Relaxed structures: I4mm BaSrTi2O6(100) [perovskite (110)] on Pm-3m Ca3PN(110)

2 cells of BaSrTi2O6(100) on 3 of Ca3PN(110), with [001] along [1-11]; the film is strained by +3.2% and +2.6% in the plane and −0.7% along its normal. The learned potential PET-MAD placed the film on the substrate, for up to three pairs of terminations. DFT then relaxed up to 6 Å on each side of the interface, with the rest of the substrate held and the rest of the film rigid, and the same atoms of each slab alone.

The interface (14 Ba, 63 Ca, 21 N, 84 O, 21 P, 14 Sr and 28 Ti atoms), relaxed in r2SCAN+rVV10:
245
Lattice="4.6974 6.6432 0 -9.3948 6.6432 0 0 0 56" pbc="T T F"
Ca -7.052 5.434 6.61
Ca -2.354 5.434 6.61
Ca 2.343 5.434 6.61
Ca -0.003 3.083 7.645
Ca -4.7 9.726 7.645
Ca -0.003 9.726 7.645
N -2.353 3.471 7.67
N 2.345 3.471 7.67
N -2.353 10.114 7.67
P -4.705 6.525 7.956
P -0.007 6.525 7.956
P -4.705 13.168 7.956
Ca -7.046 8.063 9.133
Ca -2.349 8.063 9.133
Ca 2.348 8.064 9.133
Ca -2.349 4.696 9.637
Ca 2.348 4.696 9.637
Ca -2.349 11.339 9.637
Ca 0 0.044 11.037
N -7.048 6.624 11.026
N -2.351 6.624 11.026
N 2.346 6.624 11.026
Ca -4.698 6.687 11.037
Ca 0 6.687 11.037
P -0.007 3.273 11.099
P -4.704 9.916 11.099
P -0.007 9.916 11.099
Ca -2.349 1.661 12.68
Ca -7.046 4.982 12.68
Ca -2.349 4.982 12.68
Ca 2.349 4.982 12.68
Ca -7.046 8.304 12.68
Ca -2.349 8.304 12.68
P 0 0 14.341
Ca -4.697 3.322 14.341
N -2.349 3.322 14.341
Ca 0 3.322 14.341
N 2.349 3.322 14.341
P -4.697 6.643 14.341
P 0 6.643 14.341
Ca -4.697 9.965 14.341
N -2.349 9.965 14.341
Ca -2.349 1.661 16.002
Ca -7.046 4.982 16.002
Ca -2.349 4.982 16.002
Ca 2.349 4.982 16.002
Ca -7.046 8.304 16.002
Ca -2.349 8.304 16.002
Ca 0 0 17.663
P -4.697 3.322 17.663
P 0 3.322 17.663
N -7.046 6.643 17.663
Ca -4.697 6.643 17.663
N -2.349 6.643 17.663
Ca 0 6.643 17.663
N 2.349 6.643 17.663
P -4.697 9.965 17.663
Ca -2.349 1.661 19.323
Ca -7.046 4.982 19.323
Ca -2.349 4.982 19.323
Ca 2.349 4.982 19.323
Ca -7.046 8.304 19.323
Ca -2.349 8.304 19.323
P 0 0 20.984
Ca -4.697 3.322 20.984
N -2.349 3.322 20.984
Ca 0 3.322 20.984
N 2.349 3.322 20.984
P -4.697 6.643 20.984
P 0 6.643 20.984
Ca -4.697 9.965 20.984
N -2.349 9.965 20.984
Ca -2.349 1.661 22.645
Ca -7.046 4.982 22.645
Ca -2.349 4.982 22.645
Ca 2.349 4.982 22.645
Ca -7.046 8.304 22.645
Ca -2.349 8.304 22.645
P 0.044 3.237 24.05
P -4.686 3.337 24.112
P -4.726 9.97 24.118
Ca 0.002 0.029 24.302
N -7.059 6.614 24.324
N -2.334 6.607 24.301
N 2.353 6.6 24.313
Ca 0.016 6.861 24.33
Ca -4.701 6.526 24.397
Ca 2.268 4.602 25.747
Ca -1.918 4.662 25.717
Ca -2.559 11.37 25.784
Ca 2.531 8.023 26.237
Ca -2.52 8.003 26.299
Ca -7.026 8.04 26.371
Ca 0.03 9.78 27.241
P -0.093 6.649 27.277
P -4.777 6.478 27.397
N -2.312 3.311 27.523
P -4.66 13.082 27.455
N -2.314 9.996 27.582
N 2.327 3.445 27.823
Ca -4.662 9.899 28.117
Ca 0.033 2.812 28.438
Ca -2.387 5.216 28.711
Ca 2.13 5.598 28.65
Ca -6.918 5.187 28.947
O -0.97 4.218 30.336
O -3.892 10.754 30.341
O 0.691 2.057 30.588
O -3.637 5.633 30.625
O 1.48 5.649 30.802
O -6.297 5.403 31.319
Ba -6.433 9.924 31.442
Ti -0.465 3.017 31.547
Ba -1.36 6.607 31.526
Ti -4.824 6.487 31.629
O -1.885 1.761 31.658
Sr -8.489 6.508 31.75
O -4.019 8.291 31.711
Ti -3.057 9.886 31.719
Sr -3.845 3.469 31.797
Ti 2.079 6.745 32.018
O -1.418 9.237 32.444
O 3.274 5.744 32.917
O -6.502 7.659 32.92
O -1.749 4.322 33.019
O 0.679 2.873 33.127
O 0.703 7.217 33.12
O -3.845 10.732 33.125
O -4.124 5.854 33.198
O -4.003 3.241 34.373
Ba -6.297 5.038 34.434
Ti -2.649 5.12 34.424
O -8.7 6.672 34.397
O -1.739 6.76 34.362
Ti -7.367 8.41 34.373
O -6.302 10.014 34.421
Ba -1.524 1.798 34.542
Sr -4.019 8.313 34.506
Ti -0.358 8.352 34.518
Ti -5.051 11.681 34.541
Sr 0.796 4.933 34.599
O -6.329 7.54 35.728
O -1.671 9.179 35.719
O 0.704 2.561 35.847
O -1.64 4.238 35.778
O 3.051 5.866 35.772
O 0.676 7.52 35.803
O -3.988 10.858 35.834
O -4 5.843 35.864
O -1.696 1.68 37.212
Sr -3.852 3.414 37.213
Ti -0.295 3.404 37.213
O -6.394 5.001 37.212
O 0.659 4.999 37.212
Sr -8.549 6.736 37.213
Ti -4.993 6.725 37.213
Ba -1.56 6.717 37.213
Ti 2.049 6.724 37.213
O -4.039 8.321 37.212
Ba -6.258 10.039 37.213
Ti -2.648 10.046 37.213
O 0.673 2.552 38.579
O -1.7 4.209 38.599
O -4.024 5.874 38.579
O 2.998 5.87 38.593
O -6.397 7.53 38.599
O 0.671 7.534 38.613
O -1.7 9.191 38.593
O -4.026 10.856 38.613
Ba -1.56 1.735 39.981
O -4.038 3.339 39.98
Ba -6.258 5.056 39.981
Ti -2.648 5.063 39.981
Sr 0.846 5.075 39.981
O -8.736 6.66 39.98
O -1.696 6.662 39.98
Ti -7.346 8.385 39.981
Sr -3.851 8.397 39.981
Ti -0.295 8.386 39.981
O -6.394 9.984 39.98
Ti -4.993 11.707 39.981
O 0.673 7.535 41.347
O -4.024 10.856 41.347
O 0.671 2.552 41.381
O -1.7 4.209 41.361
O -4.026 5.873 41.381
O 2.998 5.87 41.367
O -6.397 7.53 41.361
O -1.7 9.191 41.367
O -1.696 1.68 42.748
Sr -3.852 3.414 42.749
Ti -0.295 3.404 42.749
O -6.394 5.001 42.748
O 0.659 4.999 42.748
Sr -8.549 6.736 42.749
Ti -4.993 6.725 42.749
Ba -1.56 6.717 42.749
Ti 2.049 6.724 42.749
O -4.039 8.321 42.748
Ba -6.258 10.039 42.749
Ti -2.648 10.046 42.749
O 0.673 2.552 44.114
O -1.7 4.209 44.135
O -4.024 5.874 44.114
O 2.998 5.87 44.129
O -6.397 7.53 44.135
O 0.671 7.534 44.149
O -1.7 9.191 44.129
O -4.026 10.856 44.149
Ba -1.546 1.726 45.482
O -3.992 3.313 45.515
Ba -6.243 5.047 45.482
Ti -2.707 5.128 45.516
Sr 0.824 5.11 45.494
O -8.69 6.635 45.515
O -1.731 6.67 45.528
Ti -7.404 8.45 45.516
Sr -3.873 8.432 45.494
Ti -0.288 8.387 45.539
O -6.428 9.991 45.528
Ti -4.985 11.708 45.539
O -1.453 4.183 46.722
O 2.972 5.902 46.711
O -6.15 7.504 46.722
O -1.725 9.223 46.711
O 0.549 7.597 47.004
O -4.149 10.918 47.004
O 0.869 2.33 47.112
O -3.829 5.652 47.112
O -1.719 1.683 48.205
Sr -3.82 3.329 48.234
Ti -0.546 3.57 48.172
O -6.416 5.004 48.205
O 0.775 4.983 48.245
Ti 2.254 6.579 48.218
Sr -8.518 6.651 48.234
Ti -5.243 6.891 48.172
O -3.922 8.305 48.245
Ti -2.444 9.901 48.218
Ba -1.596 6.689 48.428
Ba -6.293 10.011 48.428
O 3.361 5.83 49.34
O -1.336 9.152 49.34
O -1.667 4.164 49.37
O -6.364 7.486 49.37

The strained slab of I4mm BaSrTi2O6(100) [perovskite (110)] alone (14 Ba, 84 O, 14 Sr and 28 Ti atoms), relaxed in r2SCAN+rVV10:
140
Lattice="4.6974 6.6432 0 -9.3948 6.6432 0 0 0 32" pbc="T T F"
O 0.752 7.63 6.628
O -3.947 10.954 6.629
O 0.858 2.333 6.672
O -3.838 5.653 6.672
Ba -1.518 6.678 7.558
Ba -6.219 10 7.557
O -1.581 1.669 7.784
Ti -0.132 3.218 7.799
Sr -3.946 3.368 7.76
O -6.277 4.99 7.783
O 0.714 4.953 7.762
Ti -4.828 6.539 7.797
Sr -8.645 6.693 7.76
Ti 1.812 6.907 7.807
O -3.983 8.275 7.759
Ti -2.887 10.23 7.805
O -1.82 4.257 8.928
O 3.288 5.711 8.893
O -6.518 7.579 8.928
O -1.409 9.033 8.894
O 0.67 2.632 9.31
O -4.027 5.955 9.31
O 0.86 7.395 9.277
O -3.837 10.716 9.277
Ti -2.595 5.062 10.431
O -1.604 6.621 10.429
Ti -7.292 8.384 10.431
O -6.301 9.943 10.429
Ba -1.558 1.735 10.512
O -4.006 3.304 10.473
Sr 0.848 5.04 10.47
Ba -6.255 5.057 10.511
O -8.704 6.625 10.474
Sr -3.848 8.36 10.468
Ti -0.35 8.426 10.48
Ti -5.047 11.747 10.48
O -1.612 4.169 11.783
O 3.004 5.849 11.778
O -6.309 7.49 11.784
O -1.694 9.171 11.778
O 0.739 2.502 11.922
O -3.958 5.824 11.922
O 0.682 7.552 11.889
O -4.015 10.874 11.889
O -1.671 1.662 13.223
Sr -3.826 3.397 13.224
Ti -0.27 3.386 13.224
O -6.368 4.984 13.223
O 0.684 4.982 13.222
Sr -8.523 6.718 13.224
Ti -4.967 6.707 13.224
Ba -1.535 6.7 13.224
Ti 2.075 6.706 13.224
O -4.013 8.303 13.222
Ba -6.232 10.021 13.224
Ti -2.623 10.028 13.224
O 0.699 2.535 14.589
O -1.674 4.191 14.61
O -3.999 5.856 14.589
O 3.023 5.852 14.604
O -6.372 7.513 14.61
O 0.697 7.516 14.624
O -1.674 9.174 14.604
O -4 10.838 14.624
Ba -1.534 1.717 15.992
O -4.013 3.321 15.99
Ba -6.232 5.039 15.992
Ti -2.623 5.045 15.992
Sr 0.872 5.058 15.992
O -8.71 6.643 15.99
O -1.671 6.644 15.991
Ti -7.32 8.367 15.992
Sr -3.826 8.379 15.992
Ti -0.27 8.368 15.992
O -6.368 9.966 15.991
Ti -4.967 11.69 15.992
O 0.697 2.534 17.392
O -1.674 4.191 17.372
O -4 5.856 17.392
O 3.023 5.852 17.378
O -6.371 7.513 17.372
O 0.698 7.517 17.357
O -1.674 9.173 17.378
O -3.999 10.838 17.357
O -1.671 1.662 18.759
Sr -3.826 3.397 18.76
Ti -0.27 3.386 18.76
O -6.368 4.984 18.759
O 0.684 4.982 18.758
Sr -8.523 6.718 18.76
Ti -4.967 6.707 18.76
Ba -1.535 6.7 18.759
Ti 2.075 6.706 18.76
O -4.013 8.303 18.758
Ba -6.232 10.021 18.759
Ti -2.623 10.028 18.76
O 0.699 2.535 20.125
O -1.674 4.191 20.146
O -3.999 5.856 20.125
O 3.023 5.852 20.14
O -6.372 7.513 20.146
O -1.674 9.174 20.14
O 0.697 7.516 20.159
O -4 10.838 20.159
Ba -1.52 1.708 21.493
O -3.967 3.296 21.526
Ba -6.217 5.03 21.493
Ti -2.682 5.11 21.527
Sr 0.85 5.092 21.505
O -8.664 6.617 21.526
O -1.705 6.652 21.539
Ti -7.379 8.432 21.527
Sr -3.848 8.414 21.505
Ti -0.262 8.369 21.549
O -6.403 9.974 21.539
Ti -4.959 11.691 21.549
O -1.427 4.165 22.733
O 2.998 5.884 22.721
O -6.125 7.487 22.733
O -1.7 9.206 22.721
O 0.574 7.579 23.015
O -4.123 10.901 23.015
O 0.894 2.313 23.123
O -3.803 5.634 23.123
O -1.693 1.665 24.216
Sr -3.795 3.312 24.245
Ti -0.52 3.552 24.183
O -6.391 4.987 24.216
Sr -8.492 6.633 24.245
Ti 2.279 6.562 24.229
Ti -5.217 6.874 24.183
Ti -2.418 9.883 24.229
O 0.801 4.965 24.256
O -3.897 8.287 24.256
Ba -1.57 6.671 24.439
Ba -6.267 9.993 24.439
O -1.641 4.146 25.38
O 3.387 5.813 25.351
O -6.338 7.468 25.38
O -1.31 9.134 25.351
